Relaxed structures from a DFT study of interstitial F in amorphous In-Ga-Zn oxide (In:Ga:Zn = 2:2:1)

They can include metastable forms and reference structures, such as a clean host or a free molecule. Learned potentials proposed many of the starting structures, and made any amorphous part.

A periodic cell (FGa28In28O98Zn14, charge -1), relaxed in r2SCAN:
169
Lattice="12.855 0 0 0 12.855 0 0 0 12.855" pbc="T T T"
Ga 12.435 6.578 0.11
O 5.459 3.721 0.158
Zn 7.878 9.695 0.258
O 1.145 7.415 0.399
O 10.848 7.516 0.382
O 9.675 4.667 0.458
O 8.4 2.251 0.625
In 7.493 4.564 0.776
O 8.15 11.636 0.795
Ga 0.458 3.597 0.851
O 11.619 2.681 0.97
O 3.664 1.003 1.129
O 3.257 9.128 1.115
O 5.797 9.961 1.081
O 0.938 10.279 1.255
O 12.723 0.217 1.437
O 10.942 10.723 1.378
In 6.073 11.943 1.367
Ga 1.84 0.666 1.536
In 5.272 2.225 1.571
O 12.721 5.232 1.585
O 3.208 5.264 1.758
Ga 1.401 8.582 1.853
O 1.477 2.554 2.006
Zn 10.792 4.921 2.03
O 8.474 8.953 1.967
O 7.571 6.144 2.137
Ga 12.619 11.32 2.107
In 10.596 8.483 2.225
Ga 11.522 1.301 2.319
O 6.552 0.784 2.481
Ga 4.417 9.65 2.497
O 9.847 0.569 2.55
O 6.897 3.532 2.592
Ga 7.159 7.868 2.699
In 9.265 11.346 2.652
In 8.342 1.985 2.837
Zn 1.317 5.707 2.918
Zn 4.181 6.46 2.919
O 5.336 8.062 2.911
O 12.593 8.662 2.977
O 4.746 11.505 3.058
O 1.97 0.016 3.244
O 10.446 6.532 3.205
O 2.154 7.45 3.225
O 9.733 3.664 3.288
O 4.346 2.606 3.44
Ga 2.581 3.025 3.447
In 8.608 5.479 3.881
O 10.1 9.786 3.888
O 3.056 9.894 3.929
O 12.253 11.72 3.851
O 11.986 1.848 4.01
O 7.68 11.476 3.971
Ga 3.069 11.758 4.233
O 2.374 4.684 4.278
In 6.002 12.853 4.379
In 5.922 3.642 4.491
O 12.706 5.135 4.474
O 5.147 5.688 4.513
O 7.769 7.482 4.49
O 7.274 1.784 4.819
Ga 11.439 6.394 4.842
Ga 2.187 8.5 4.774
In 12.038 9.878 4.784
In 0.496 0.468 4.889
O 1.743 2.327 5.017
In 10.946 3.314 5.083
Zn 9.246 8.509 5.162
O 4.131 0.036 5.407
O 7.458 4.784 5.514
O 10.138 5.27 5.576
O 1.721 11.771 5.595
Ga 1.03 4.126 5.657
O 11.194 8.001 5.667
O 3.393 7.59 5.801
Ga 8.112 11.344 5.771
O 0.818 9.027 5.899
In 3.674 5.446 5.96
O 9.351 12.761 5.989
Zn 3.358 1.768 6.068
O 4.863 3.079 6.244
In 6.532 6.728 6.166
Ga 8.331 1.456 6.288
O 6.514 12.072 6.296
O 9.444 2.907 6.501
O 8.688 9.788 6.49
O 12.407 3.449 6.631
O 11.485 10.659 6.758
O 12.724 0.344 7.026
O 2.106 4.763 7.02
Ga 8.82 4.805 6.984
Zn 4.767 11.686 6.979
O 8.357 6.693 7.24
O 5.78 8.444 7.2
Ga 12.432 8.234 7.325
Ga 3.923 8.504 7.312
In 1.199 11.086 7.411
O 5.178 5.514 7.489
O 0.017 6.496 7.459
O 3.488 10.289 7.53
In 10.776 12.642 7.53
O 2.289 1.792 7.703
Ga 5.78 3.76 7.732
Ga 10.069 9.822 7.701
O 7.905 1.137 8.02
Zn 11.832 4.961 8.006
In 0.238 2.113 8.229
O 7.562 3.973 8.213
O 10.762 8.252 8.326
Zn 1.663 6.133 8.397
O 10.002 5.138 8.549
O 0.439 9.47 8.511
O 3.162 7.426 8.564
F 6.877 10.783 8.632
O 10.699 1.521 8.729
Ga 9.372 7.048 8.745
O 4.758 12.506 8.843
Ga 6.495 8.688 8.933
O 9.881 11.221 8.902
In 3.618 1.423 9.125
O 5.317 2.598 9.09
In 8.92 2.649 9.158
O 0.174 4.007 9.207
O 8.336 8.839 9.23
O 1.966 11.889 9.232
In 6.725 0.099 9.283
O 6.443 6.914 9.566
In 4.464 6.429 9.793
In 3.639 10.717 9.756
O 5.053 9.23 10.033
Ga 8.602 10.487 10.044
O 0.171 1.529 10.287
Ga 0.299 9.667 10.341
O 1.761 6.077 10.371
Zn 11.181 1.415 10.615
O 7.453 1.817 10.616
O 4.308 4.576 10.706
O 9.492 6.873 10.674
Ga 0.679 4.663 10.804
O 7.679 11.86 10.798
In 6.072 3.441 10.939
In 1.212 12.817 10.943
O 3.139 1.131 11.038
O 10.106 3.134 10.986
O 2.045 9.528 11.016
O 12.515 11.295 11.034
O 12.229 8.284 11.051
Zn 10.1 5.102 11.238
Zn 7.455 6.782 11.191
Zn 2.087 7.62 11.511
Ga 10.494 8.208 11.512
O 7.514 4.877 11.557
O 9.613 9.866 11.605
O 12.033 5.317 11.705
O 4.124 11.172 11.834
O 4.005 7.099 11.853
O 10.195 0.502 12.008
O 6.988 8.338 12.146
In 4.982 8.972 12.224
Ga 3.964 0.149 12.339
In 8.018 0.513 12.251
O 1.568 3.948 12.295
In 10.89 11.443 12.287
In 3.581 5.011 12.621
O 5.845 0.528 12.672
Ga 10.013 2.87 12.832
Zn 2.367 10.501 12.792
O 1.981 12.46 12.821

A periodic cell (FGa28In28O98Zn14, charge -1), relaxed in HSE06:
169
Lattice="12.855 0 0 0 12.855 0 0 0 12.855" pbc="T T T"
Ga 12.426 6.556 0.143
O 5.438 3.697 0.191
Zn 7.861 9.679 0.288
O 1.116 7.425 0.43
O 10.86 7.52 0.398
O 9.663 4.653 0.462
O 8.402 2.221 0.62
In 7.492 4.551 0.798
O 8.136 11.63 0.8
Ga 0.449 3.59 0.855
O 11.613 2.675 0.952
O 3.649 0.998 1.111
O 3.24 9.163 1.142
O 5.787 9.966 1.073
O 0.936 10.307 1.275
O 10.939 10.747 1.374
In 6.067 11.938 1.363
O 12.723 0.227 1.46
Ga 1.828 0.661 1.53
In 5.26 2.198 1.582
O 12.708 5.217 1.587
O 3.19 5.299 1.767
Ga 1.395 8.61 1.86
O 1.487 2.558 1.997
Zn 10.775 4.904 2.038
O 8.477 8.918 1.975
Ga 12.606 11.332 2.122
O 7.57 6.115 2.165
In 10.597 8.482 2.234
Ga 11.517 1.318 2.317
O 6.545 0.774 2.475
Ga 4.42 9.661 2.506
O 9.852 0.575 2.57
O 6.901 3.508 2.588
In 9.273 11.359 2.637
Ga 7.166 7.84 2.716
In 8.337 1.973 2.83
Zn 1.323 5.731 2.927
Zn 4.197 6.464 2.93
O 5.347 8.073 2.907
O 12.581 8.698 2.98
O 4.756 11.507 3.048
O 1.969 0.024 3.248
O 10.442 6.533 3.215
O 2.143 7.486 3.23
O 9.733 3.655 3.306
O 4.346 2.619 3.432
Ga 2.579 3.023 3.447
In 8.624 5.463 3.898
O 10.108 9.795 3.875
O 12.274 11.723 3.869
O 11.995 1.881 3.991
O 3.085 9.917 3.972
O 7.714 11.485 3.962
Ga 3.062 11.779 4.245
O 2.396 4.684 4.269
In 6.017 12.83 4.367
In 5.94 3.635 4.482
O 12.766 5.217 4.465
O 5.165 5.667 4.493
O 7.781 7.465 4.499
O 7.284 1.764 4.793
Ga 11.442 6.394 4.839
Ga 2.212 8.509 4.777
In 12.037 9.889 4.787
In 0.485 0.492 4.896
O 1.751 2.343 5.018
In 10.935 3.276 5.112
Zn 9.254 8.515 5.146
O 4.148 0.038 5.391
O 7.483 4.769 5.515
Ga 1.044 4.171 5.633
O 10.169 5.25 5.577
O 1.729 11.831 5.644
O 11.222 8.006 5.665
O 3.398 7.574 5.798
Ga 8.114 11.331 5.763
In 3.704 5.434 5.943
O 0.846 9.059 5.902
Zn 3.386 1.78 6.042
O 9.299 12.759 6.071
O 4.91 3.072 6.24
In 6.57 6.709 6.171
O 6.493 12.001 6.249
Ga 8.301 1.463 6.297
O 9.435 2.898 6.505
O 8.711 9.785 6.478
O 12.425 3.512 6.616
O 11.499 10.691 6.746
O 12.595 0.575 6.919
O 2.136 4.764 7.002
Ga 8.858 4.806 7.006
Zn 4.762 11.69 6.97
O 8.376 6.686 7.244
O 5.818 8.424 7.203
Ga 12.418 8.212 7.329
Ga 3.978 8.454 7.304
O 5.223 5.526 7.417
In 1.366 10.879 7.366
O 0.047 6.498 7.459
O 3.521 10.239 7.516
In 10.8 12.648 7.527
O 2.364 1.768 7.707
Ga 5.823 3.79 7.716
Ga 10.095 9.842 7.672
O 7.605 1.259 7.951
Zn 11.862 4.965 8.009
In 0.356 2.164 8.165
O 7.592 4.021 8.241
O 10.757 8.27 8.311
Zn 1.694 6.134 8.387
O 0.437 9.421 8.508
O 10.045 5.196 8.551
O 3.204 7.402 8.559
F 6.857 10.753 8.605
Ga 9.39 7.059 8.744
O 10.427 1.402 8.785
O 4.766 12.505 8.839
Ga 6.491 8.666 8.949
O 9.884 11.201 8.892
In 3.707 1.459 9.119
O 5.271 2.758 9.128
In 8.777 2.587 9.191
O 0.208 3.999 9.217
O 1.952 11.788 9.205
O 8.321 8.817 9.258
In 6.756 12.851 9.258
O 6.399 6.904 9.593
In 3.649 10.717 9.775
In 4.429 6.473 9.891
O 5.047 9.234 10.04
O 0.112 1.431 10.136
Ga 8.657 10.446 10.064
Ga 0.3 9.672 10.333
O 1.768 6.101 10.374
Zn 11.137 1.407 10.568
O 7.368 1.779 10.63
O 9.498 6.871 10.683
O 4.286 4.625 10.785
Ga 0.696 4.689 10.807
O 7.713 11.83 10.779
In 1.214 12.802 10.87
O 3.131 1.09 10.983
O 10.063 3.124 10.981
In 6.036 3.465 10.983
O 12.229 8.294 11.042
O 2.034 9.53 11.026
O 12.518 11.29 11.034
Zn 10.131 5.086 11.187
Zn 7.462 6.785 11.191
Ga 10.511 8.192 11.527
O 7.463 4.881 11.6
Zn 2.053 7.635 11.55
O 9.645 9.856 11.617
O 12.042 5.332 11.696
O 4.107 11.172 11.835
O 3.979 7.141 11.907
O 10.183 0.483 12.005
O 6.976 8.346 12.142
In 8.008 0.493 12.243
In 4.983 8.987 12.232
Ga 3.943 0.149 12.326
O 1.554 3.955 12.301
In 10.905 11.446 12.283
O 5.829 0.491 12.671
In 3.567 5.017 12.668
Ga 9.997 2.868 12.822
Zn 2.345 10.523 12.793
O 1.948 12.492 12.778
